Relaxed point defects in C6H12O (Pc)

Each is one defect in a periodic cell, named by the atoms that it adds and removes. Nearby atoms may have rearranged, and its site needn't be the most stable one. Unless it was free, the lattice is the bulk crystal's, which may come from another functional.

As in place of one O atom (AsC48H96O7, charge -1), loosely relaxed in r2SCAN+rVV10:
152
Lattice="2.4278 6.2837 -7.5582 2.4278 -6.2837 -7.5582 -11.876 0 -0.0187" pbc="T T T"
H -7.22 -0.201 -14.073
H -1.18 -0.647 -13.69
H 2.669 -1.001 -13.173
H -1.921 1.342 -12.898
H -3.997 -0.195 -12.745
H 1.617 0.146 -12.31
C 2.361 -0.647 -12.18
O 0.559 -2.22 -12.148
H -6.852 -1.532 -12.147
H -2.085 -2.599 -11.995
H -5.918 1.133 -11.971
H -7.865 0.72 -11.939
C -2.009 1.546 -11.82
C -4.058 0.077 -11.68
C -2.879 2.784 -11.642
C -4.933 1.319 -11.533
C 1.712 -1.785 -11.423
C 3.556 -0.129 -11.398
H -2.006 -0.532 -11.279
C 2.709 -2.928 -11.247
C -7.292 -1.235 -11.182
H -4.505 -0.781 -11.165
C -2.656 0.342 -11.154
As -0.136 1.82 -11.193
H 2.387 2.659 -11.223
H -7.055 3.012 -10.792
H -6.469 -0.861 -10.565
H -2.909 3.031 -10.57
H -7.188 -3.278 -10.463
H -2.772 -3.211 -10.492
C -7.919 -2.463 -10.524
H -5.102 1.518 -10.464
H 1.39 -1.408 -10.436
H 3.206 0.258 -10.431
H -2.685 0.54 -10.071
H -0.536 -4.265 -9.92
H -0.609 2.353 -9.848
H -8.038 3.959 -9.687
H -4.997 -2.385 -9.451
H -8.19 -2.217 -9.487
H -4.932 3.859 -9.489
H 1.044 0.578 -8.955
H -2.651 -1.468 -8.918
H -8.319 1.56 -8.862
H -2.584 4.788 -8.879
H -4.638 0.174 -8.841
H 1.645 -3.183 -8.728
H -8.165 -4.814 -8.607
H 1.382 3.03 -8.639
C -5.13 -2.556 -8.372
C -5.096 3.69 -8.414
O -0.724 -4.267 -8.285
H -5.817 -3.406 -8.276
H -5.769 2.826 -8.342
H -6.692 5.156 -8.312
H -3.329 -3.765 -8.232
H -6.683 -1.049 -8.229
H -3.267 2.517 -8.215
H -8.883 -0.704 -8.06
H -9.031 5.505 -8.052
H -1.064 -3.402 -7.896
C -2.821 -1.695 -7.854
C 1.156 0.418 -7.872
C -4.776 -0.124 -7.792
C -8.399 1.395 -7.779
C -3.754 3.383 -7.751
C -2.822 4.591 -7.824
C -5.751 4.926 -7.8
C 1.467 -3.408 -7.667
C -3.776 -2.887 -7.749
C -5.741 -1.309 -7.734
C -8.476 -5.021 -7.573
C 0.49 -4.578 -7.592
H 0.513 -0.435 -7.625
C 1.45 2.876 -7.552
C 2.41 -6.186 -7.538
C -9.268 0.164 -7.512
H -5.276 -5.566 -7.377
H -7.38 1.217 -7.415
O -0.758 1.765 -7.398
H -1.015 2.717 -7.37
H -8.348 3.526 -7.377
H -2.777 -5.894 -7.292
O -1.535 -2.011 -7.314
H -2.709 0.359 -7.266
H -5.204 0.748 -7.281
H 1.014 -2.514 -7.229
C -3.421 -0.471 -7.183
C 0.632 1.651 -7.163
O -1.568 4.324 -7.196
C -3.468 5.825 -7.207
H -8.392 -2.914 -7.072
C -8.975 2.659 -7.136
H 1.042 3.775 -7.076
H -7.57 -5.298 -7.023
C -9.096 -3.752 -6.992
H -6.005 4.711 -6.752
H -3.891 -3.138 -6.683
H -5.989 -1.536 -6.687
H -3.91 3.135 -6.69
H 0.247 -4.774 -6.532
H -9.203 -0.092 -6.444
H -1.558 -1.907 -6.305
H -1.725 4.245 -6.215
H -3.532 -0.693 -6.112
H 0.797 1.51 -6.078
H -8.946 2.553 -6.041
H -9.281 -3.891 -5.918
H -6.097 2.299 -5.761
H -6.669 -3.871 -5.698
H 0.395 -0.416 -5.466
H 0.727 -2.859 -5.051
H -5.766 -0.248 -5.108
H -3.759 1.396 -5.041
O -1.676 -1.734 -4.748
H -9.108 -1.291 -4.666
H -7.85 0.961 -4.668
C -6.302 2.474 -4.695
H 0.55 2.989 -4.689
H -6.99 3.327 -4.652
C -6.722 -3.728 -4.61
H -4.849 -2.635 -4.58
H -7.359 -2.849 -4.446
H -2.117 -2.644 -4.412
C 0.146 -0.265 -4.408
H -0.57 0.563 -4.367
C -5.984 0.048 -4.073
C -6.953 1.229 -4.099
H -2.223 3.257 -4.127
C 0.452 -2.707 -3.997
H -9.978 0.938 -4.027
C -4.033 1.622 -4
C -4.995 2.812 -3.983
C -0.528 -1.534 -3.931
C -9.491 -1.141 -3.645
H -6.445 -0.824 -3.598
C -10.464 0.036 -3.636
H -3.964 -0.442 -3.423
C -4.672 0.395 -3.375
O -2.803 1.952 -3.347
C -10.176 -2.423 -3.186
H -0.194 2.516 -3.167
H -7.286 1.457 -3.075
H -8.623 -0.916 -3.016
H -0.858 -1.414 -2.883
H -10.735 0.257 -2.596
H -4.853 0.609 -2.311
H -1.184 0.639 -1.719
H -7.081 0.125 -1.353
H -2.065 -0.369 -0.566
C -1.343 0.452 -0.647
C -7.241 -0.152 -0.301

As in place of one O atom (AsC48H96O7, charge +1), loosely relaxed in r2SCAN+rVV10:
152
Lattice="2.4278 6.2837 -7.5582 2.4278 -6.2837 -7.5582 -11.876 0 -0.0187" pbc="T T T"
H -0.291 0.196 -14.649
H -7.265 -0.218 -14.171
H -1.215 -0.814 -13.525
H 2.524 -0.809 -13.176
H -6.891 -1.516 -12.412
H -3.173 -0.16 -12.425
O 0.561 -2.268 -12.157
H -5.435 0.821 -12.23
H -1.342 1.692 -12.165
C 2.323 -0.596 -12.116
H 1.569 0.201 -12.083
H -2.16 -2.485 -12.001
H -7.852 0.72 -11.942
C -4.62 1.208 -11.608
C 1.777 -1.85 -11.461
C 2.789 -2.981 -11.447
C -7.229 -1.285 -11.391
C 3.613 -0.16 -11.415
C -3.539 0.143 -11.433
H 2.374 2.501 -11.361
C -2.86 3.006 -11.401
C -1.801 1.933 -11.19
H -7.041 2.867 -11.07
H -3.963 -0.758 -10.971
H -7.071 -3.365 -10.787
C -7.804 -2.55 -10.759
H -6.344 -0.954 -10.834
C -2.362 0.648 -10.596
H -5.057 1.451 -10.627
H -1.579 -0.121 -10.522
H -2.724 -3.113 -10.449
H 1.448 -1.62 -10.438
H -8.492 0.156 -10.406
H -3.228 3.335 -10.42
As -0.225 2.611 -10.176
H -0.428 -4.184 -10.061
H -0.79 4.018 -9.957
H -7.968 3.765 -9.876
H -8.018 -2.364 -9.696
H -2.699 0.846 -9.57
H -5.12 -2.471 -9.421
H -5.096 3.884 -9.406
H 1.385 0.648 -9.326
H -2.802 -1.522 -8.941
H 1.829 -3.185 -8.807
H -4.765 0.097 -8.822
H -2.669 4.671 -8.74
H -8.054 -4.867 -8.619
H 1.813 3.15 -8.595
O -0.595 -4.203 -8.543
H -8.105 1.454 -8.502
O -0.66 2.095 -8.436
C -5.231 -2.639 -8.339
H 0.401 -0.367 -8.254
C 1.142 0.443 -8.272
H -5.988 2.889 -8.265
C -5.261 3.708 -8.333
H -3.413 -3.835 -8.241
H -5.907 -3.496 -8.227
H -6.789 -1.142 -8.181
H -3.519 2.41 -8.177
H -6.718 5.303 -8.227
H -0.993 -3.383 -8.129
H -9.005 -0.823 -8.056
H -8.996 5.456 -8.104
C -2.932 -1.762 -7.877
C 0.569 -4.561 -7.773
C 1.578 -3.421 -7.764
C -4.888 -0.2 -7.771
C -3.86 -2.964 -7.746
C -5.839 -1.394 -7.695
C 0.524 1.701 -7.68
C -3.943 3.292 -7.681
C -2.932 4.43 -7.699
C -5.815 4.98 -7.696
C -4.78 6.106 -7.698
C 2.441 -6.218 -7.624
C -8.419 -5.077 -7.602
C -9.451 0.047 -7.56
C 1.529 2.846 -7.576
H -1.308 3.248 -7.562
C -8.451 1.199 -7.488
O -1.603 -2.057 -7.406
H 1.116 -2.522 -7.338
H -2.818 0.299 -7.258
H -5.313 0.668 -7.255
H -5.177 -5.571 -7.197
C -3.519 -0.542 -7.183
H 1.055 3.718 -7.107
H -7.544 -5.377 -7.013
C -9.032 -3.805 -7.023
H -8.308 -2.981 -7.049
O -1.702 4.024 -7.048
C -3.47 5.68 -7.033
H -7.565 0.887 -6.921
C -9.081 2.434 -6.849
H -8.372 3.271 -6.835
H 0.241 -4.772 -6.741
H -3.956 -3.215 -6.678
H 0.134 1.469 -6.676
H -6.12 4.764 -6.66
H -6.072 -1.612 -6.642
H -4.124 3.019 -6.632
H -9.693 -0.273 -6.539
H -1.629 -2.122 -6.422
H -3.652 -0.775 -6.113
H -9.276 -3.969 -5.962
H -9.322 2.215 -5.798
H -6.13 -4.013 -5.687
H -1.764 3.964 -5.68
H 0.244 -0.526 -5.575
H -6.276 2.414 -5.642
H 0.639 -2.973 -5.218
H -3.924 1.488 -5.12
H -5.914 -0.137 -5.021
H -9.164 -1.397 -4.884
H 0.58 3.023 -4.93
C -6.467 -3.803 -4.661
H -7.237 -3.025 -4.74
O -1.769 -2.005 -4.685
H -2.344 -1.226 -4.597
C -6.398 2.592 -4.563
C 0.066 -0.407 -4.498
H -7.074 3.451 -4.468
H -0.651 0.417 -4.372
H -7.947 1.089 -4.406
H -4.852 -2.395 -4.328
H -10.055 0.808 -4.184
C 0.42 -2.858 -4.147
C -4.101 1.725 -4.061
H -2.286 3.106 -4.118
C -0.535 -1.694 -3.976
C -6.047 0.163 -3.971
C -5.035 2.924 -3.956
C -9.524 -1.273 -3.852
C -7.005 1.351 -3.913
C -10.507 -0.105 -3.78
H -6.474 -0.703 -3.455
O -2.788 2.033 -3.524
C -10.167 -2.58 -3.393
H -3.993 -0.34 -3.443
C -4.688 0.509 -3.368
H -0.072 2.421 -3.403
H -8.643 -1.049 -3.24
H -0.781 -1.582 -2.908
H -7.248 1.576 -2.864
H -10.731 0.103 -2.725
H -4.791 0.73 -2.297
H -1.027 0.66 -1.871
H -7.003 0.116 -1.18
H -2.005 -0.345 -0.788
C -1.26 0.463 -0.813

As in place of one O atom (AsC48H96O7, charge +3), loosely relaxed in r2SCAN+rVV10:
152
Lattice="2.4278 6.2837 -7.5582 2.4278 -6.2837 -7.5582 -11.876 0 -0.0187" pbc="T T T"
H -7.161 -0.09 -14.171
H -0.795 -0.86 -13.735
H 2.528 -0.756 -13.069
H -3.035 -0.125 -12.583
H -5.34 0.794 -12.569
H -6.889 -1.594 -12.506
C 2.402 -0.554 -11.991
H -1.271 1.701 -12.013
H -2.199 -2.461 -11.944
O 0.522 -2.125 -11.899
H 1.69 0.28 -11.897
H -7.687 0.666 -11.894
C -4.601 1.163 -11.849
C -3.524 0.107 -11.629
C -7.149 -1.388 -11.456
C 2.771 -2.975 -11.432
C -8.116 -0.209 -11.391
C -2.903 2.967 -11.374
C 1.827 -1.792 -11.328
H -3.961 -0.828 -11.26
C 2.958 3.168 -11.172
C -1.875 1.891 -11.114
H -6.215 -1.123 -10.947
H -5.141 1.337 -10.904
C -7.75 -2.644 -10.829
H -0.016 3.045 -10.84
H -6.829 2.999 -10.714
C -2.472 0.59 -10.632
H 2.655 2.306 -10.565
H -1.683 -0.16 -10.48
H -2.876 -3.078 -10.428
H -3.388 3.212 -10.421
H 1.6 -1.572 -10.277
H -8.261 0.076 -10.338
O -0.838 2.41 -10.125
H -0.583 -4.125 -9.711
H -7.881 -2.488 -9.748
H -2.982 0.753 -9.674
H -7.742 4.015 -9.602
H -5.178 -2.488 -9.433
H 1.429 0.834 -9.368
H -5.264 4.029 -9.359
H -2.832 4.673 -9.123
H -2.884 -1.464 -8.93
H -8.196 -4.691 -8.763
H 1.67 -3.063 -8.768
H -4.913 0.097 -8.837
H 1.874 3.33 -8.691
H -8.01 1.55 -8.596
O -0.708 -4.166 -8.37
C -5.297 -2.652 -8.351
As -1.136 2.021 -8.356
H -3.692 2.419 -8.372
H 0.478 -0.194 -8.284
C 1.216 0.625 -8.309
C -5.303 3.841 -8.277
H -3.441 -3.784 -8.236
H -5.941 -3.533 -8.244
H -6.897 -1.202 -8.233
H -8.99 5.595 -8.156
H -8.963 -0.681 -8.098
H -6.043 3.048 -8.124
C -2.931 4.43 -8.06
H -1.083 -3.324 -7.979
C -3.045 -1.695 -7.869
H -6.636 5.504 -7.939
C -5.041 -0.202 -7.785
C -3.936 3.333 -7.821
H -0.85 4.531 -7.842
C -8.449 -4.914 -7.715
C 0.529 -4.487 -7.668
C 1.495 -3.317 -7.712
C -3.92 -2.928 -7.744
C -5.953 -1.423 -7.723
C 1.643 3.055 -7.656
O -1.549 3.86 -7.681
C -4.604 6.182 -7.677
C 2.455 -6.092 -7.644
C -9.382 0.205 -7.607
C -8.366 1.344 -7.574
C 0.658 1.898 -7.65
C -5.69 5.116 -7.545
H -2.452 -6.125 -7.425
O -1.704 -1.932 -7.348
H -5.492 0.655 -7.272
H -7.511 -5.18 -7.217
H 1.038 -2.437 -7.24
C -3.678 -0.509 -7.171
H -3.01 0.359 -7.227
H 1.23 3.942 -7.158
C -3.213 5.668 -7.249
H -4.851 -5.503 -7.077
C -9.055 -3.674 -7.066
H -8.365 -2.826 -7.128
H -7.492 1.027 -6.997
C -8.946 2.622 -6.968
H -8.215 3.439 -7.007
H -4.016 -3.175 -6.674
H -6.202 -1.638 -6.673
H -3.957 3.084 -6.749
H 0.251 -4.71 -6.624
H -9.633 -0.093 -6.579
H 0.405 1.648 -6.601
H -5.861 4.874 -6.487
H -1.749 -1.802 -6.388
H -3.799 -0.759 -6.103
H -9.219 -3.869 -5.994
H -9.169 2.453 -5.904
H -5.98 -3.965 -5.778
H -6.208 2.401 -5.687
H 0.002 -1.203 -5.52
H -1.785 4.012 -5.292
H -5.859 -0.135 -5.025
H -3.848 1.532 -4.973
H -7.173 -3.031 -4.885
H -9.364 -1.559 -4.913
H 0.474 3.072 -4.943
C -6.413 -3.814 -4.779
H -1.548 -3.439 -4.748
H 0.679 -3.473 -4.647
C -6.411 2.589 -4.621
H -7.102 3.438 -4.581
C -0.196 -0.877 -4.488
H -1.019 -0.149 -4.498
H 1.37 0.617 -4.514
H -7.95 1.068 -4.543
H -4.85 -2.407 -4.196
O -1.82 -2.732 -4.133
C -6.066 0.17 -3.989
C -7.04 1.346 -3.997
C -9.648 -1.273 -3.889
C 1.089 -0.256 -3.913
C -4.152 1.765 -3.943
C -5.101 2.948 -3.92
H -2.485 2.955 -3.667
C -0.551 -2.068 -3.632
H -6.517 -0.7 -3.497
H -8.765 -0.812 -3.433
H -0.104 2.426 -3.399
H -9.499 2.785 -3.379
H -4.027 -0.293 -3.342
C -4.75 0.535 -3.295
O -2.894 2.1 -3.248
C -10.042 -2.522 -3.106
H -7.349 1.578 -2.966
H 0.894 0.117 -2.898
H -0.839 -1.736 -2.629
H -4.936 0.758 -2.235
H -1.162 0.734 -1.816
H -6.985 0.239 -1.163
H -2.031 -0.278 -0.66
C -1.306 0.551 -0.742

As in place of one O atom (AsC48H96O7, atomic moments summing to 0.6 μB), loosely relaxed in r2SCAN+rVV10:
152
Lattice="2.4278 6.2837 -7.5582 2.4278 -6.2837 -7.5582 -11.876 0 -0.0187" pbc="T T T"
H -7.154 -0.16 -14.049
H -1.371 -0.575 -13.599
H 2.424 -0.79 -13.029
H -1.824 1.438 -13.05
H -3.834 -0.134 -12.799
H -6.975 -1.534 -12.374
C 2.275 -0.536 -11.97
C -1.839 1.605 -11.968
O 0.446 -2.086 -11.868
H 1.548 0.284 -11.938
H -7.853 0.727 -11.882
H -5.716 1.18 -11.938
H -2.137 -2.604 -11.847
C -3.832 0.134 -11.734
C -2.669 2.847 -11.676
O -0.447 1.786 -11.623
H 0.137 -2.949 -11.474
H -1.748 -0.487 -11.46
C -4.717 1.363 -11.529
C 2.678 -2.922 -11.32
C 1.702 -1.752 -11.264
C -7.27 -1.294 -11.341
C 3.605 -0.138 -11.334
C -2.398 0.375 -11.273
H -4.246 -0.73 -11.201
H 2.211 2.48 -10.951
H -7.159 -3.38 -10.757
H -6.358 -0.993 -10.815
H -7.196 2.878 -10.761
C -7.866 -2.543 -10.694
H -0.387 1.695 -10.638
H -2.674 3.031 -10.592
H -4.843 1.55 -10.453
H -2.771 -3.267 -10.341
H -8.441 0.194 -10.318
H 1.519 -1.491 -10.206
H -2.389 0.559 -10.191
H -0.522 -4.326 -9.891
H -8.101 3.903 -9.658
H -8.027 -2.356 -9.621
H -4.97 -2.316 -9.521
H -4.971 3.881 -9.423
H 1.538 0.728 -9.148
H -0.38 3.608 -9.025
H -2.631 -1.416 -8.904
H -4.617 0.235 -8.843
H 1.664 -3.15 -8.672
H -2.677 4.716 -8.686
H -8.134 -4.761 -8.598
H -7.935 1.504 -8.501
As -0.86 2.272 -8.476
H 1.966 3.263 -8.528
H -6.727 5.363 -8.496
H -5.821 -3.355 -8.387
C -5.133 -2.504 -8.448
C -5.243 3.786 -8.36
H -3.339 -3.727 -8.268
H -6.68 -0.993 -8.331
H -5.97 2.967 -8.301
O -0.69 -4.283 -8.243
C 1.347 0.554 -8.077
H 0.61 -0.257 -8.019
H -8.949 5.538 -8.019
H -1.035 -3.421 -7.88
C -2.841 -1.661 -7.852
H -8.814 -0.736 -7.899
H -3.539 2.515 -7.92
C -5.868 5.089 -7.874
C -3.796 -2.85 -7.795
C -5.758 -1.267 -7.807
C -4.788 -0.086 -7.806
C -8.428 -4.976 -7.56
C 0.533 -4.577 -7.555
C 1.493 -3.393 -7.614
C -3.99 3.443 -7.557
C -2.969 4.576 -7.633
C -9.399 -6.155 -7.535
H -5.296 -5.431 -7.451
C -8.213 1.303 -7.454
C 0.773 1.833 -7.466
C 1.773 2.979 -7.484
C -9.223 0.16 -7.415
O -1.566 -1.986 -7.277
H -5.225 0.774 -7.288
H -2.829 -5.9 -7.165
H 1.026 -2.512 -7.157
C -3.453 -0.451 -7.167
H -2.75 0.39 -7.216
C -3.575 5.865 -7.105
H -7.511 -5.24 -7.023
C -9.058 -3.724 -6.954
H -8.37 -2.873 -7.026
H 1.345 3.862 -6.996
H -7.295 1.007 -6.938
H -8.062 3.399 -6.918
O -1.759 4.268 -6.944
H -6.256 4.933 -6.857
H -6.044 -1.509 -6.772
C -8.787 2.579 -6.838
H -3.952 -3.103 -6.737
H 0.296 -4.801 -6.5
H -4.254 3.284 -6.501
H -9.424 -0.113 -6.37
H 0.453 1.626 -6.434
H -1.677 -2.028 -6.287
H -3.59 -0.694 -6.104
H -1.926 4.198 -5.963
H -9.234 -3.887 -5.88
H -8.959 2.421 -5.763
H -6.502 -3.801 -5.704
H -6.182 2.339 -5.604
H 0.101 -0.716 -5.537
H -5.856 -0.246 -5.03
H -3.845 1.412 -4.994
H 0.462 -3.201 -4.904
H -9.381 -1.537 -4.805
H 0.402 3.1 -4.819
C -6.523 -3.68 -4.612
H -4.652 -2.557 -4.596
O -1.903 -2.076 -4.64
C -0.103 -0.515 -4.474
H -7.914 0.968 -4.494
C -6.36 2.481 -4.528
H -2.242 -2.971 -4.383
H -7.148 -2.801 -4.415
H -0.829 0.307 -4.432
H -7.045 3.333 -4.441
H -10.235 0.738 -4.252
C -6.033 0.037 -3.982
C 0.251 -2.927 -3.86
C -0.732 -1.76 -3.872
C -6.998 1.221 -3.948
C -4.076 1.607 -3.936
C -9.695 -1.313 -3.775
C 1.195 -0.146 -3.761
C -5.032 2.793 -3.845
H -6.484 -0.839 -3.501
H -3.992 -0.473 -3.409
C -4.696 0.364 -3.319
O -2.815 1.91 -3.321
H -0.187 2.482 -3.274
C -10.324 -2.563 -3.165
H -8.788 -1.036 -3.225
H -7.301 1.426 -2.911
H -1.04 -1.538 -2.835
H -10.902 0.139 -2.741
H -4.84 0.553 -2.245
H -1.121 0.67 -1.697
H -7.009 0.184 -1.347
H -1.99 -0.367 -0.556
C -1.281 0.468 -0.627
C -7.275 -0.057 -0.31

As in place of one O atom (AsC48H96O7, charge +2, atomic moments summing to 0.5 μB), loosely relaxed in r2SCAN+rVV10:
152
Lattice="2.4278 6.2837 -7.5582 2.4278 -6.2837 -7.5582 -11.876 0 -0.0187" pbc="T T T"
C -1.134 -0.375 -14.557
H -7.198 -0.124 -14.131
H -1.327 -0.535 -13.486
H 2.503 -0.775 -12.998
H -3.394 -0.219 -12.612
H -6.966 -1.651 -12.507
H -1.345 1.463 -12.471
H -5.504 0.984 -12.243
H -2.263 -2.475 -11.88
C 2.372 -0.578 -11.921
O 0.453 -2.108 -11.77
H 1.671 0.263 -11.818
H -7.703 0.617 -11.839
C -4.617 1.27 -11.667
C -3.645 0.097 -11.591
C -1.738 1.689 -11.471
C -2.681 2.877 -11.526
C 2.704 -3.012 -11.404
C -7.192 -1.453 -11.449
C 1.787 -1.809 -11.252
C -8.135 -0.259 -11.341
C 3.082 3.147 -11.294
H 0.059 2.637 -11.243
H -4.111 -0.769 -11.107
H -6.24 -1.209 -10.963
H -1.637 -0.364 -10.856
C -7.799 -2.705 -10.822
C -2.36 0.461 -10.849
H -4.964 1.523 -10.652
O -0.51 1.993 -10.677
H 2.726 2.267 -10.743
H -6.762 3.009 -10.628
H -2.966 3.167 -10.505
H -2.922 -3.142 -10.383
H -8.256 0.012 -10.282
H 1.622 -1.588 -10.191
H -2.6 0.687 -9.798
H -0.578 -4.14 -9.75
H -7.911 -2.551 -9.738
H -7.809 3.961 -9.583
H -5.13 -2.382 -9.488
H 1.477 0.794 -9.492
H -5.008 3.909 -9.292
H -2.806 -1.456 -8.954
H -4.795 0.212 -8.884
As -0.902 2.732 -8.878
H -8.151 -4.759 -8.694
H 1.682 -3.103 -8.738
H 2.04 3.334 -8.703
H -2.732 4.795 -8.638
H 0.369 -0.133 -8.475
C 1.156 0.632 -8.454
H -8.022 1.443 -8.523
C -5.278 -2.537 -8.409
O -0.705 -4.186 -8.328
H -5.961 -3.391 -8.316
H -6.829 -1.029 -8.316
H -6.736 5.373 -8.313
H -3.474 -3.745 -8.243
C -5.242 3.808 -8.221
H -9.111 -0.761 -8.093
H -5.952 2.978 -8.135
H -9.004 5.556 -8.102
H -1.072 -3.329 -7.953
C -2.997 -1.668 -7.894
C 0.615 1.941 -7.881
C -3.927 -2.863 -7.774
C -5.899 -1.284 -7.795
C -4.94 -0.095 -7.838
H -3.505 2.559 -7.85
C -8.443 -4.966 -7.653
C 1.504 -3.349 -7.682
C 1.686 3.024 -7.711
C -5.863 5.105 -7.708
C 2.442 -6.127 -7.6
C 0.529 -4.515 -7.639
C 2.356 0.155 -7.628
C -2.993 4.632 -7.581
C -8.437 1.225 -7.525
C -3.961 3.479 -7.462
H -5.298 -5.404 -7.298
O -1.689 -1.953 -7.343
H -2.875 0.401 -7.31
H -5.374 0.77 -7.323
H 1.052 -2.462 -7.221
C -3.58 -0.436 -7.227
H 1.264 3.918 -7.233
H -2.832 -5.84 -7.095
H -7.529 -5.247 -7.119
H -8.348 -2.863 -7.115
C -9.044 -3.706 -7.035
H -1.129 4.991 -6.982
H -7.607 0.85 -6.917
H 0.151 1.737 -6.9
C -8.996 2.513 -6.926
H -8.226 3.294 -6.885
O -1.755 4.253 -6.883
H -4.061 -3.094 -6.705
H -6.172 -1.497 -6.75
H -6.23 4.943 -6.684
H 0.271 -4.748 -6.589
H 2.017 -0.115 -6.618
H -1.784 -1.979 -6.372
H -4.185 3.312 -6.4
H -3.703 -0.654 -6.152
H -9.204 -3.872 -5.959
H -9.31 2.322 -5.889
H -6.137 -3.99 -5.78
H -6.216 2.358 -5.66
H 0.25 -1.116 -5.632
H -1.125 -3.49 -5.205
H -1.929 4.133 -5.204
H -5.798 -0.181 -5.015
H -3.854 1.546 -4.962
H 0.378 3.04 -4.918
H -9.182 -1.482 -4.779
C -6.381 -3.786 -4.727
H 0.936 -3.476 -4.747
H -7.068 -2.931 -4.73
O -1.562 -2.813 -4.658
H -0.879 -0.164 -4.652
C -0.039 -0.871 -4.6
C -6.43 2.53 -4.594
H -7.92 0.962 -4.549
H -7.146 3.358 -4.548
H -4.611 -2.543 -4.428
H -10.402 0.657 -4.41
C -6.02 0.109 -3.978
C -7.025 1.26 -3.991
C -0.472 -2.142 -3.897
C 1.157 -0.251 -3.867
C -4.148 1.762 -3.926
C -5.136 2.909 -3.878
C -9.566 -1.248 -3.773
H -2.486 3.039 -3.663
H -6.445 -0.777 -3.491
H -0.171 2.391 -3.368
H -9.559 2.718 -3.386
H -3.974 -0.302 -3.33
C -4.715 0.508 -3.284
H -8.739 -0.79 -3.219
O -2.892 2.115 -3.246
C -9.998 -2.535 -3.076
H -7.353 1.475 -2.962
H -0.93 -1.892 -2.93
H 0.848 0.06 -2.859
H -4.907 0.717 -2.221
H -1.133 0.733 -1.787
H -7.049 0.22 -1.219
H -2.028 -0.303 -0.68
C -1.305 0.527 -0.72
C -7.288 -0.025 -0.174
